Relaxed structures from a DFT study of interstitial H in amorphous InGaZnO4

They can include metastable forms and reference structures, such as a clean host or a free molecule. Learned potentials proposed many of the starting structures, and made any amorphous part.

A periodic cell (24 Ga, 24 In, 96 O and 24 Zn atoms), relaxed in r2SCAN:
168
Lattice="12.9211 0 0 0 12.9211 0 0 0 12.9211" pbc="T T T"
O 8.692 8.695 0.135
O 9.102 11.501 0.096
O 3.707 12.265 0.118
O 8.418 3.702 0.223
Ga 8.981 6.85 0.152
O 2.982 6.707 0.413
Ga 9.969 0.124 0.469
In 3.758 4.643 0.464
Zn 11.708 5.057 0.628
O 11.646 9.809 0.772
O 1.325 11.27 0.937
O 5.854 7.687 0.958
O 5.899 4.693 1.12
Ga 4.063 8.175 1.085
O 6.464 1.503 1.154
O 3.531 2.398 1.335
O 9.543 1.606 1.448
O 0.581 2.406 1.427
In 12.201 7.917 1.397
In 7.926 10.209 1.43
Ga 12.539 11.192 1.498
O 11.471 12.739 1.489
Ga 7.919 2.535 1.604
O 0.11 5.985 1.661
O 8.372 6.258 1.787
Ga 6.528 6.254 1.926
In 11.502 2.377 1.984
O 4.116 9.765 2.006
In 3.045 11.497 2.076
Zn 1.824 6.706 2.25
Ga 2.035 3.044 2.299
O 2.758 4.745 2.303
Zn 4.944 1.401 2.409
O 11.098 4.394 2.543
O 0.95 8.536 2.596
O 3.754 7.289 2.868
O 9.562 10.484 2.916
O 6.661 10.813 2.851
Zn 9.771 5.741 3.031
O 10.794 7.52 3.016
O 3.723 0.103 3.22
O 8.068 3.104 3.32
O 12.428 10.974 3.338
Zn 12.591 5.239 3.59
In 10.749 12.255 3.653
O 4.864 2.756 3.774
O 6.32 5.956 3.77
Ga 9.913 8.909 3.802
O 11.37 1.577 3.894
Zn 3.467 5.724 3.947
O 8.863 0.284 3.978
In 3.811 9.07 3.979
Ga 0.682 9.729 3.967
O 1.795 2.771 4.102
O 8.047 8.352 4.068
O 2.339 10.635 4.059
Zn 9.463 2.137 4.326
In 6.451 3.919 4.297
O 1.322 6.038 4.277
Ga 6.977 9.845 4.318
O 8.992 5.527 4.808
Ga 3.445 2.931 4.946
Ga 7.634 6.756 4.889
O 0.892 0.167 5.091
In 2.892 12.612 5.096
In 0.045 2.216 5.191
O 5.382 9.601 5.225
Ga 7.694 12.689 5.216
O 12.13 4.282 5.37
O 3.898 4.665 5.449
O 5.958 0.142 5.515
O 0.275 8.727 5.527
O 10.344 9.387 5.511
Ga 1.392 7.268 5.596
O 3.089 7.938 5.58
O 11.133 12.241 5.729
O 7.667 10.843 5.751
O 3.549 1.52 6.113
O 9.588 2.756 6.139
O 6.452 3.467 6.289
In 10.19 4.753 6.389
Ga 12.766 12.534 6.514
O 6.943 6.82 6.559
In 9.665 11.082 6.57
In 5.494 11.215 6.691
O 3.43 11.501 6.776
O 8.556 12.914 6.921
In 5.698 1.642 6.998
Zn 0.192 4.757 7.026
In 11.645 8.583 6.964
O 12.837 1.391 7.141
O 1.736 3.577 7.105
O 10.591 6.801 7.074
Zn 3.918 8.489 7.171
In 3.145 5.15 7.329
O 1.3 6.422 7.282
Zn 6.738 5.052 7.363
Ga 9.07 1.68 7.481
O 0.334 11.168 7.61
Zn 2.402 1.901 7.768
Zn 6.673 8.172 7.831
O 8.698 5.047 8.029
O 4.309 6.753 7.978
O 5.437 9.573 8.086
O 10.646 10.155 8.114
O 11.581 4.211 8.152
Zn 2.169 11.131 8.241
O 5.8 12.605 8.248
Ga 9.291 6.777 8.417
O 7.528 1.99 8.507
O 4.396 2.051 8.561
Zn 12.048 2.328 8.601
O 2.849 9.239 8.74
O 10.32 1.429 8.785
O 8.326 8.305 8.769
Zn 1.579 7.714 8.874
O 2.223 0.368 8.992
O 12.692 8.407 8.959
Zn 7.392 0.129 9.242
O 6.128 4.857 9.174
O 3.242 4.463 9.352
Zn 7.917 3.764 9.519
Zn 9.352 9.729 9.513
In 12.335 10.501 9.469
In 4.292 0.167 9.626
Ga 4.438 9.508 9.731
Ga 11.027 4.811 9.819
O 10.276 6.501 9.943
O 8.912 11.8 9.863
In 4.556 6.279 9.999
Ga 10.252 0.211 10.118
O 0.346 2.383 10.146
In 4.936 3.342 10.1
O 11.957 12.52 10.111
Ga 0.777 0.365 10.212
O 1.244 11.197 10.276
In 1.475 4.409 10.412
O 2.347 6.723 10.41
O 9.688 3.737 10.468
O 5.361 8.147 10.549
O 4.145 11.147 10.528
O 12.579 5.344 10.696
O 10.838 9.48 10.764
In 11.831 7.494 10.888
O 6.521 12.813 11.088
O 4.421 1.578 11.245
O 6.814 3.119 11.19
Zn 7.858 11.467 11.508
O 4.891 4.95 11.632
O 9.856 1.043 11.748
O 1.144 0.609 12.004
O 7.583 6.313 11.966
Ga 2.085 7.62 11.995
In 2.26 10.944 12.011
Ga 9.745 2.93 12.094
Zn 6.613 8.205 12.101
Zn 6.283 1.481 12.16
O 2.155 3.567 12.191
Zn 5.249 11.487 12.206
Zn 0.3 2.469 12.301
Ga 6.812 4.647 12.343
O 0.348 8.031 12.259
O 3.177 9.091 12.348
Zn 10.201 9.834 12.521
O 6.654 10.25 12.458
In 2.921 1.372 12.625
O 11.441 3.245 12.82
O 10.805 6.695 12.847

A periodic cell (24 Ga, 1 H, 24 In, 96 O and 24 Zn atoms, charge -1), relaxed in r2SCAN:
169
Lattice="12.9211 0 0 0 12.9211 0 0 0 12.9211" pbc="T T T"
O 11.329 3.394 0.013
Zn 11.912 5.259 0.122
O 3.593 12.335 0.051
Ga 8.887 6.868 0.177
O 8.341 3.658 0.325
O 9.083 11.492 0.273
In 3.716 4.708 0.48
O 2.84 6.753 0.469
Ga 10.018 0.079 0.634
O 5.929 7.851 0.596
Ga 4.108 8.18 0.791
O 1.236 11.249 0.823
O 11.389 9.743 1.021
O 6.429 1.529 1.095
O 5.819 4.865 1.125
O 3.455 2.474 1.318
In 7.41 9.755 1.281
O 0.512 2.605 1.453
In 12.11 7.866 1.479
Ga 12.493 11.088 1.496
O 9.613 1.598 1.566
O 12.896 5.916 1.6
O 11.53 12.676 1.63
Ga 7.934 2.416 1.656
O 3.649 9.692 1.682
O 8.137 6.554 1.872
Ga 6.221 6.486 2.005
In 2.909 11.569 2.019
In 11.445 2.705 2.077
Zn 4.912 1.508 2.346
Ga 1.995 3.18 2.32
Zn 1.687 6.542 2.32
O 2.821 4.86 2.392
O 4.48 7.237 2.583
O 0.935 8.447 2.608
O 10.78 4.468 2.874
O 6.063 9.797 2.86
O 8.714 9.914 2.933
H 6.939 12.472 2.898
O 3.76 0.121 3.121
Zn 9.434 5.779 3.104
O 10.766 7.377 3.187
O 8.059 2.731 3.439
O 12.592 10.965 3.36
O 4.978 2.838 3.73
Zn 12.232 5.437 3.678
In 4.152 9.137 3.683
Zn 3.918 5.933 3.93
O 6.233 5.901 3.918
Ga 9.816 8.773 3.873
In 11.423 12.609 3.908
O 11.576 1.794 3.982
Ga 0.856 9.696 3.958
O 2.506 10.617 4.002
O 1.901 2.741 4.087
O 1.026 6.063 4.208
Ga 7.169 9.62 4.294
Ga 7.484 12.592 4.345
O 9.297 0.042 4.402
In 6.658 3.871 4.367
Zn 9.578 2.003 4.475
O 8.207 8.159 4.744
Ga 3.565 3.004 4.89
O 8.667 5.275 4.943
In 2.967 12.736 5.017
O 3.277 7.652 5.087
O 0.93 0.239 5.15
Ga 7.429 6.625 5.206
O 10.55 9.678 5.283
In 0.241 2.45 5.376
O 3.848 4.741 5.424
O 5.459 9.375 5.361
O 6.138 0.229 5.501
O 12.027 4.334 5.489
Ga 1.495 7.255 5.462
O 7.64 10.98 5.469
O 0.49 8.813 5.591
O 11.336 12.433 5.974
O 3.58 1.599 6.085
O 9.565 2.665 6.264
O 6.351 3.513 6.343
In 9.642 11.322 6.348
In 10.109 4.692 6.467
Zn 4.693 7.973 6.541
In 5.707 11.245 6.61
O 3.615 11.583 6.595
Ga 0.041 12.654 6.718
O 6.518 6.889 6.784
In 11.625 8.667 6.833
In 5.769 1.627 7.026
O 1.599 3.602 6.962
O 10.518 6.883 6.961
Zn 0.078 4.936 7.079
O 1.282 6.476 7.172
O 0.109 1.486 7.318
In 3.041 5.12 7.275
Zn 6.673 5.016 7.46
O 8.581 12.721 7.459
Ga 9.053 1.567 7.597
Zn 2.361 10.738 7.688
O 0.541 11.197 7.663
Zn 2.39 1.982 7.769
O 3.937 6.88 7.945
O 10.66 10.227 7.966
O 8.619 5.128 8.062
O 5.618 9.715 8.091
O 11.535 4.323 8.21
O 5.749 12.647 8.229
Zn 6.721 8.164 8.349
O 4.373 2.107 8.529
Ga 9.436 6.77 8.489
O 7.5 2.045 8.551
Zn 12.028 2.386 8.649
Zn 1.677 7.757 8.708
O 2.824 9.298 8.809
O 8.491 8.29 8.943
O 12.717 8.416 8.89
O 10.289 1.58 8.962
O 2.171 0.558 9.145
O 5.978 4.966 9.207
Zn 7.437 12.902 9.158
O 3.124 4.447 9.293
In 12.361 10.48 9.378
Zn 9.422 9.899 9.453
In 4.228 0.212 9.569
Zn 7.992 3.752 9.561
Ga 4.472 9.589 9.567
In 4.43 6.309 9.923
O 10.463 6.417 9.931
O 11.973 12.563 9.882
Ga 11.252 4.682 10.041
In 4.879 3.389 10.09
O 8.993 11.782 10.075
Ga 10.278 0.242 10.192
O 5.54 8.12 10.193
Ga 0.824 0.037 10.294
O 12.757 3.168 10.303
O 2.243 6.705 10.387
In 1.444 4.611 10.504
O 4.133 11.184 10.486
O 9.691 3.821 10.599
O 1.089 11.132 10.552
O 10.877 9.595 10.792
In 11.799 7.656 10.889
O 6.559 12.895 11.048
O 12.577 5.592 11.147
O 4.39 1.617 11.24
O 6.777 3.215 11.182
O 4.791 5.024 11.617
Zn 6.748 8.09 11.739
Zn 7.886 11.623 11.695
O 0.974 0.906 11.895
O 9.961 1.034 11.879
O 7.655 6.2 11.887
Ga 1.963 7.593 11.98
O 3.311 8.902 11.996
In 2.392 10.749 12.025
Zn 6.274 1.557 12.098
Zn 5.217 11.711 12.103
Ga 9.695 2.928 12.175
O 2.134 3.664 12.215
Zn 0.156 2.639 12.3
O 0.312 8.212 12.314
Ga 6.76 4.671 12.399
O 6.527 10.395 12.413
In 2.821 1.478 12.566
Zn 10.102 9.875 12.554
O 8.534 8.673 12.716
O 10.709 6.855 12.914

A periodic cell (24 Ga, 1 H, 24 In, 96 O and 24 Zn atoms, charge -1), relaxed in HSE06:
169
Lattice="12.9211 0 0 0 12.9211 0 0 0 12.9211" pbc="T T T"
O 11.338 3.401 0.017
Zn 11.901 5.278 0.114
O 3.589 12.326 0.053
Ga 8.876 6.877 0.186
O 8.333 3.635 0.303
O 9.115 11.508 0.257
In 3.707 4.72 0.468
O 2.843 6.761 0.471
Ga 10.037 0.089 0.626
O 5.919 7.857 0.609
Ga 4.102 8.182 0.811
O 1.243 11.253 0.836
O 11.41 9.743 1.012
O 6.432 1.532 1.096
O 5.801 4.873 1.099
O 3.444 2.456 1.314
In 7.382 9.741 1.294
O 0.507 2.61 1.457
In 12.089 7.868 1.489
Ga 12.5 11.085 1.506
O 9.626 1.606 1.558
O 12.875 5.93 1.602
O 11.533 12.67 1.631
Ga 7.941 2.412 1.651
O 3.641 9.679 1.715
O 8.125 6.53 1.868
Ga 6.215 6.471 2.006
In 2.911 11.554 2.028
In 11.451 2.716 2.076
Zn 4.905 1.502 2.348
Ga 1.997 3.172 2.314
Zn 1.666 6.543 2.308
O 2.812 4.854 2.371
O 4.491 7.23 2.599
O 0.903 8.45 2.615
O 10.785 4.462 2.877
O 6.049 9.804 2.872
O 8.692 9.91 2.929
H 6.925 12.476 2.92
O 3.755 0.101 3.125
Zn 9.434 5.773 3.112
O 10.74 7.389 3.178
O 8.061 2.762 3.425
O 12.583 10.975 3.367
O 4.96 2.834 3.735
Zn 12.235 5.433 3.682
In 4.147 9.135 3.699
Zn 3.896 5.918 3.927
O 6.245 5.864 3.915
Ga 9.785 8.769 3.873
In 11.397 12.615 3.883
O 11.582 1.789 3.971
Ga 0.842 9.699 3.959
O 2.494 10.606 4.005
O 1.893 2.754 4.085
O 1.03 6.068 4.204
Ga 7.15 9.626 4.301
O 9.295 0.058 4.389
In 6.638 3.846 4.368
Ga 7.491 12.588 4.364
Zn 9.578 2.02 4.471
O 8.171 8.149 4.716
Ga 3.551 3.004 4.897
O 8.688 5.288 4.964
In 2.974 12.739 5.018
O 3.267 7.651 5.08
O 0.957 0.254 5.168
Ga 7.426 6.609 5.199
O 10.513 9.644 5.301
In 0.239 2.443 5.369
O 3.836 4.736 5.437
O 5.447 9.382 5.372
O 6.162 0.231 5.532
O 12.024 4.322 5.49
Ga 1.488 7.257 5.459
O 7.642 10.976 5.474
O 0.471 8.805 5.589
O 11.351 12.38 5.932
O 3.59 1.598 6.083
O 9.571 2.662 6.269
O 6.362 3.505 6.34
In 9.654 11.305 6.35
In 10.111 4.685 6.476
Zn 4.687 7.946 6.523
In 5.708 11.253 6.618
O 3.627 11.584 6.577
Ga 0.032 12.659 6.702
O 6.518 6.885 6.776
In 11.616 8.658 6.833
In 5.778 1.631 7.036
O 1.603 3.591 6.959
O 10.534 6.875 6.979
Zn 0.081 4.925 7.069
O 1.282 6.473 7.163
O 0.062 1.49 7.293
In 3.026 5.118 7.279
Zn 6.681 5.012 7.465
O 8.611 12.704 7.454
Ga 9.071 1.549 7.592
Zn 2.361 10.758 7.68
O 0.546 11.232 7.681
Zn 2.413 1.985 7.766
O 3.925 6.87 7.94
O 10.679 10.221 7.963
O 8.624 5.123 8.073
O 5.667 9.747 8.109
O 11.535 4.33 8.211
O 5.746 12.657 8.235
Zn 6.736 8.173 8.335
O 7.52 2.03 8.54
O 4.388 2.112 8.534
Ga 9.448 6.76 8.498
Zn 12.022 2.396 8.649
Zn 1.691 7.764 8.706
O 2.854 9.304 8.772
O 8.506 8.283 8.932
O 12.73 8.429 8.893
O 10.295 1.562 8.963
O 2.183 0.558 9.139
O 5.935 4.973 9.188
Zn 7.442 12.892 9.154
O 3.097 4.444 9.29
In 12.372 10.48 9.377
Ga 4.488 9.606 9.546
Zn 9.441 9.894 9.452
In 4.235 0.224 9.572
Zn 8.019 3.72 9.562
In 4.424 6.317 9.912
O 10.482 6.419 9.934
O 11.982 12.551 9.905
Ga 11.267 4.685 10.042
In 4.863 3.405 10.087
O 8.992 11.786 10.077
Ga 10.288 0.232 10.198
O 5.523 8.126 10.192
Ga 0.838 0.03 10.285
O 12.77 3.184 10.298
O 2.255 6.714 10.395
In 1.449 4.619 10.521
O 4.136 11.192 10.473
O 9.713 3.815 10.601
O 1.101 11.13 10.553
O 10.887 9.59 10.791
In 11.81 7.661 10.88
O 12.586 5.596 11.142
O 6.56 12.903 11.061
O 4.384 1.626 11.234
O 6.761 3.234 11.164
O 4.769 5.031 11.603
Zn 6.73 8.087 11.749
Zn 7.889 11.642 11.714
O 1.001 0.914 11.875
O 9.982 1.041 11.877
O 7.646 6.207 11.897
Ga 1.968 7.604 11.984
O 3.291 8.925 12.031
In 2.387 10.765 12.034
Zn 6.273 1.576 12.093
Zn 5.217 11.71 12.089
Ga 9.713 2.929 12.178
O 2.138 3.671 12.22
Zn 0.165 2.637 12.298
O 0.308 8.191 12.306
Ga 6.755 4.676 12.388
O 6.533 10.411 12.44
In 2.832 1.472 12.563
Zn 10.104 9.869 12.563
O 8.522 8.678 12.738
O 10.694 6.863 12.918

A periodic cell (24 Ga, 1 H, 24 In, 96 O and 24 Zn atoms, charge +1), relaxed in r2SCAN:
169
Lattice="12.9211 0 0 0 12.9211 0 0 0 12.9211" pbc="T T T"
Zn 11.947 5.224 0.071
O 3.638 12.294 0.112
Ga 8.894 6.844 0.179
O 9.055 11.488 0.237
O 8.353 3.705 0.271
In 3.716 4.754 0.463
O 2.858 6.774 0.484
Ga 9.983 0.084 0.598
O 5.96 7.893 0.661
Ga 4.125 8.181 0.802
O 1.25 11.221 0.858
O 11.422 9.713 1.026
O 6.504 1.496 1.114
O 5.808 4.852 1.123
In 7.436 9.807 1.292
O 3.405 2.318 1.412
O 0.516 2.6 1.414
O 9.637 1.653 1.474
In 12.117 7.83 1.481
Ga 12.491 11.079 1.511
Ga 7.974 2.485 1.619
O 12.917 5.883 1.567
O 11.486 12.649 1.598
O 3.697 9.67 1.735
O 8.143 6.503 1.869
In 11.466 2.716 2.029
Ga 6.239 6.464 2.01
In 2.939 11.526 2.01
Zn 5.007 1.695 2.294
Ga 1.976 3.182 2.309
Zn 1.697 6.529 2.323
O 2.847 4.832 2.383
O 4.508 7.252 2.605
O 0.94 8.452 2.619
O 10.792 4.431 2.911
O 6.104 10.17 2.885
O 8.779 9.936 2.957
Zn 9.413 5.717 3.104
O 10.774 7.321 3.18
O 4.093 12.887 3.245
O 8.109 2.94 3.356
O 12.555 10.977 3.376
H 4.916 12.454 3.542
Zn 12.23 5.454 3.683
In 4.214 9.139 3.695
O 4.995 2.813 3.803
In 11.279 12.603 3.83
O 11.569 1.782 3.939
O 6.203 5.897 3.932
Ga 9.828 8.709 3.889
O 9.151 0.209 4.046
Zn 3.965 5.935 3.955
Ga 0.834 9.712 3.956
O 2.501 10.695 3.988
O 1.881 2.699 4.072
O 1.048 6.057 4.195
Ga 7.24 9.755 4.268
Zn 9.607 2.156 4.357
In 6.667 3.893 4.401
O 8.147 8.182 4.665
Ga 3.522 2.99 4.893
O 8.64 5.326 4.963
O 0.871 0.218 5.134
O 3.323 7.666 5.106
In 2.853 12.653 5.132
Ga 7.389 6.67 5.205
Ga 7.856 12.744 5.234
O 5.503 9.409 5.332
O 10.606 9.515 5.345
O 6.072 0.118 5.429
In 0.197 2.441 5.354
O 3.845 4.717 5.436
Ga 1.536 7.248 5.445
O 12.028 4.348 5.504
O 0.557 8.817 5.597
O 7.756 10.883 5.665
O 11.226 12.376 5.89
O 3.559 1.546 6.061
O 9.538 2.736 6.186
O 6.385 3.437 6.362
In 10.11 4.737 6.445
In 9.764 11.075 6.499
Zn 4.677 8.001 6.588
In 5.619 11.143 6.66
O 3.548 11.553 6.715
Ga 12.848 12.64 6.677
O 6.482 6.876 6.795
In 11.756 8.577 6.892
In 5.672 1.583 6.976
O 1.596 3.568 6.959
O 10.553 6.857 6.985
O 8.604 12.887 6.984
Zn 0.082 4.914 7.092
O 1.27 6.465 7.154
O 0.005 1.47 7.264
In 3.03 5.099 7.282
Zn 6.669 4.996 7.432
Ga 9.073 1.669 7.553
O 0.428 11.178 7.628
Zn 2.336 1.969 7.797
Zn 2.254 10.777 7.859
O 3.898 6.865 7.981
O 8.619 5.15 8.051
O 5.439 9.579 8.061
O 10.699 10.116 8.061
O 5.795 12.616 8.2
O 11.558 4.303 8.268
Ga 9.368 6.834 8.428
Zn 6.641 8.115 8.413
O 4.355 2.053 8.527
O 7.522 2.002 8.553
Zn 12.059 2.39 8.703
Zn 1.691 7.68 8.735
O 10.314 1.523 8.875
O 8.435 8.357 8.858
O 12.731 8.386 8.933
O 2.725 9.285 8.916
O 2.151 0.493 9.079
Zn 7.372 0.121 9.246
O 6.003 4.893 9.196
O 3.141 4.409 9.291
In 12.382 10.474 9.442
In 4.201 0.159 9.535
Zn 9.406 9.863 9.526
Zn 7.892 3.781 9.566
Ga 4.389 9.522 9.632
In 4.426 6.256 9.928
O 10.334 6.535 9.939
O 8.926 11.837 9.908
O 11.954 12.547 9.948
Ga 11.033 4.823 9.962
In 4.855 3.339 10.1
Ga 10.264 0.246 10.163
O 5.513 8.086 10.23
Ga 0.797 0.138 10.295
O 0.222 2.747 10.269
O 2.228 6.623 10.424
O 9.637 3.784 10.543
In 1.435 4.486 10.497
O 1.134 11.193 10.487
O 4.142 11.172 10.49
O 10.867 9.604 10.825
In 11.788 7.638 10.898
O 12.49 5.426 11.016
O 6.56 12.868 11.088
O 4.391 1.552 11.229
O 6.744 3.182 11.197
O 4.82 5.02 11.612
Zn 7.906 11.572 11.62
O 9.907 1.024 11.832
Zn 6.743 8.127 11.782
O 7.634 6.225 11.884
O 1.022 0.745 12.011
Ga 1.983 7.586 11.972
O 3.295 8.934 12.016
In 2.362 10.795 12.009
Zn 6.274 1.532 12.119
Ga 9.693 2.92 12.147
Zn 5.233 11.656 12.108
O 2.23 3.641 12.241
Zn 0.153 2.498 12.286
O 0.306 8.135 12.302
Ga 6.749 4.683 12.378
O 6.557 10.331 12.354
In 2.843 1.462 12.573
Zn 10.112 9.855 12.601
O 8.561 8.661 12.777
O 11.355 3.36 12.857
O 10.722 6.811 12.884

A periodic cell (24 Ga, 1 H, 24 In, 96 O and 24 Zn atoms, charge +1), relaxed in HSE06:
169
Lattice="12.9211 0 0 0 12.9211 0 0 0 12.9211" pbc="T T T"
Zn 11.924 5.237 0.087
O 3.632 12.248 0.076
Ga 8.886 6.865 0.199
O 9.058 11.497 0.242
O 8.325 3.681 0.259
In 3.728 4.847 0.434
O 2.845 6.807 0.505
Ga 9.98 0.094 0.601
O 5.933 7.893 0.674
Ga 4.114 8.208 0.823
O 1.245 11.244 0.861
O 11.445 9.719 1.013
O 6.476 1.514 1.126
O 5.792 4.874 1.102
In 7.453 9.86 1.3
O 0.466 2.634 1.376
O 9.619 1.651 1.486
O 3.246 1.978 1.541
In 12.11 7.842 1.501
Ga 12.492 11.088 1.52
Ga 7.956 2.482 1.626
O 12.895 5.903 1.581
O 11.476 12.65 1.596
O 3.687 9.681 1.768
O 8.132 6.485 1.87
In 11.441 2.729 2.029
Ga 6.235 6.47 2.01
In 2.933 11.543 1.996
Zn 4.971 1.618 2.321
Ga 1.961 3.114 2.276
O 2.84 4.756 2.311
Zn 1.691 6.497 2.318
O 4.506 7.258 2.63
O 0.916 8.458 2.633
O 10.799 4.434 2.921
O 6.111 10.23 2.871
O 8.779 9.973 2.967
Zn 9.421 5.727 3.117
O 10.749 7.349 3.166
O 4.171 12.768 3.26
O 8.092 2.966 3.354
O 12.538 10.992 3.379
H 4.962 12.24 3.465
Zn 12.255 5.44 3.688
In 4.196 9.159 3.708
O 4.949 2.819 3.775
In 11.256 12.62 3.808
O 11.565 1.784 3.929
O 6.208 5.875 3.932
Ga 9.8 8.72 3.883
Zn 3.986 5.96 3.995
Ga 0.818 9.725 3.956
O 2.479 10.704 3.98
O 9.151 0.23 4.059
O 1.832 2.754 4.074
O 1.081 6.065 4.193
Ga 7.226 9.785 4.261
Zn 9.597 2.181 4.363
In 6.617 3.87 4.383
O 8.1 8.186 4.601
Ga 3.484 3.004 4.876
O 8.668 5.353 4.979
O 0.922 0.235 5.148
O 3.325 7.696 5.122
In 2.889 12.649 5.118
Ga 7.398 6.667 5.191
In 0.181 2.442 5.349
O 5.496 9.458 5.309
Ga 7.882 12.749 5.262
O 3.824 4.717 5.444
Ga 1.541 7.26 5.447
O 10.574 9.477 5.362
O 6.112 0.141 5.483
O 12.028 4.351 5.509
O 0.54 8.814 5.596
O 7.77 10.89 5.668
O 11.262 12.33 5.849
O 3.569 1.555 6.037
O 9.551 2.74 6.202
O 6.384 3.444 6.345
In 10.113 4.739 6.454
In 9.79 11.068 6.484
Zn 4.688 8.017 6.592
In 5.631 11.166 6.663
O 3.566 11.553 6.694
Ga 12.864 12.643 6.653
O 6.497 6.89 6.779
In 11.746 8.563 6.89
In 5.678 1.603 6.984
O 1.603 3.566 6.973
O 10.573 6.846 7.008
O 8.662 12.874 6.989
Zn 0.088 4.909 7.094
O 1.282 6.465 7.149
O 12.891 1.474 7.237
In 3.021 5.093 7.295
Zn 6.677 5.006 7.422
Ga 9.104 1.659 7.563
O 0.441 11.21 7.644
Zn 2.364 1.967 7.78
Zn 2.258 10.753 7.809
O 3.926 6.833 7.97
O 5.462 9.574 8.026
O 10.712 10.118 8.048
O 8.624 5.154 8.052
O 5.791 12.622 8.213
O 11.567 4.308 8.278
Ga 9.391 6.817 8.449
Zn 6.673 8.122 8.406
O 7.544 1.994 8.54
O 4.366 2.057 8.528
Zn 12.077 2.398 8.703
Zn 1.68 7.674 8.747
O 10.333 1.515 8.892
O 8.461 8.341 8.867
O 12.727 8.389 8.93
O 2.752 9.263 8.857
O 2.156 0.505 9.084
O 5.994 4.876 9.178
Zn 7.367 0.13 9.261
O 3.127 4.41 9.309
In 12.385 10.461 9.43
In 4.199 0.168 9.532
Zn 9.425 9.865 9.515
Zn 7.892 3.778 9.561
Ga 4.402 9.527 9.584
In 4.443 6.265 9.908
O 10.367 6.517 9.949
O 8.931 11.841 9.92
Ga 11.071 4.808 9.983
O 11.961 12.521 9.964
In 4.839 3.353 10.105
Ga 10.277 0.236 10.171
O 5.51 8.102 10.216
Ga 0.813 0.083 10.279
O 0.187 2.821 10.3
O 2.246 6.63 10.441
O 4.148 11.167 10.442
O 9.644 3.788 10.54
O 1.139 11.155 10.485
In 1.46 4.486 10.558
O 10.872 9.596 10.823
In 11.786 7.638 10.913
O 12.512 5.438 11.045
O 6.563 12.879 11.105
O 4.381 1.553 11.22
O 6.718 3.199 11.194
O 4.833 5.067 11.592
Zn 7.908 11.589 11.63
O 9.92 1.027 11.836
Zn 6.722 8.148 11.807
O 7.633 6.246 11.901
O 1.03 0.751 11.965
Ga 1.982 7.604 11.975
O 3.281 8.952 12.047
In 2.349 10.794 12.019
Zn 6.26 1.547 12.126
Ga 9.675 2.925 12.14
Zn 5.229 11.629 12.064
Zn 0.085 2.45 12.277
O 2.339 3.627 12.263
O 0.305 8.134 12.294
Ga 6.747 4.701 12.37
O 6.57 10.329 12.357
In 2.84 1.449 12.561
Zn 10.119 9.851 12.607
O 8.557 8.679 12.823
O 11.317 3.372 12.863
O 10.71 6.829 12.894
